Relaxed crystal structures

Ti7Sn3O20 (Cmmm), relaxed in HSE06:
{"group": "Cmmm", "cell": {"a": 6.554, "b": 6.552, "c": 15.102}, "sites": [["Ti", "2a", 0, 0, 0], ["Ti", "4k", 0, 0, 0.4005], ["Ti", "4l", 0, 0.5, 0.0971], ["Ti", "4l", 0, 0.5, 0.2982], ["Sn", "2c", 0.5, 0, 0.5], ["Sn", "4k", 0, 0, 0.2001], ["O", "4g", 0.3062, 0, 0], ["O", "4j", 0, 0.1871, 0.5], ["O", "8n", 0, 0.199, 0.095], ["O", "8n", 0, 0.2003, 0.3037], ["O", "8o", 0.3, 0, 0.3955], ["O", "8o", 0.3128, 0, 0.1984]]}

SnO2 (P42/mnm), relaxed in HSE06:
{"group": "P4_2/mnm", "cell": {"a": 4.757, "c": 3.188}, "sites": [["Sn", "2a", 0, 0, 0], ["O", "4f", 0.3061, 0.3061, 0]]}

SnO2 (Pbcn), relaxed in HSE06:
{"group": "Pbcn", "cell": {"a": 4.723, "b": 5.735, "c": 5.225}, "sites": [["Sn", "4c", 0, 0.1646, 0.25], ["O", "8d", 0.2711, 0.3913, 0.4207]]}

SnO2 (I41/amd), relaxed in HSE06:
{"group": "I4_1/amd", "origin": 1, "cell": {"a": 3.988, "c": 10.205}, "sites": [["Sn", "4a", 0, 0, 0], ["O", "8e", 0, 0, 0.203]]}

Sn2O3 (R-3), relaxed in HSE06:
{"group": "R-3", "cell": {"a": 5.324, "c": 23.034}, "sites": [["Sn", "6c", 0, 0, 0.3332], ["Sn", "6c", 0, 0, 0.0955], ["O", "18f", 0.347, -0.0003, 0.0481]]}

TiSn7O16 (Fmmm), relaxed in HSE06:
{"group": "Fmmm", "cell": {"a": 13.381, "b": 13.395, "c": 6.324}, "sites": [["Ti", "4a", 0, 0, 0], ["Sn", "4b", 0, 0, 0.5], ["Sn", "8e", 0.25, 0.25, 0], ["Sn", "8d", 0.25, 0, 0.25], ["Sn", "8c", 0, 0.25, 0.25], ["O", "8g", 0.1499, 0, 0], ["O", "8g", 0.3477, 0, 0], ["O", "16o", 0.0971, 0.2536, 0], ["O", "16k", 0.25, 0.1528, 0.25], ["O", "16m", 0, 0.0948, 0.2384]]}

SnO2 (Pa-3), relaxed in HSE06:
{"group": "Pa-3", "cell": {"a": 5.086}, "sites": [["Sn", "4a", 0, 0, 0], ["O", "8c", 0.3395, 0.3395, 0.3395]]}
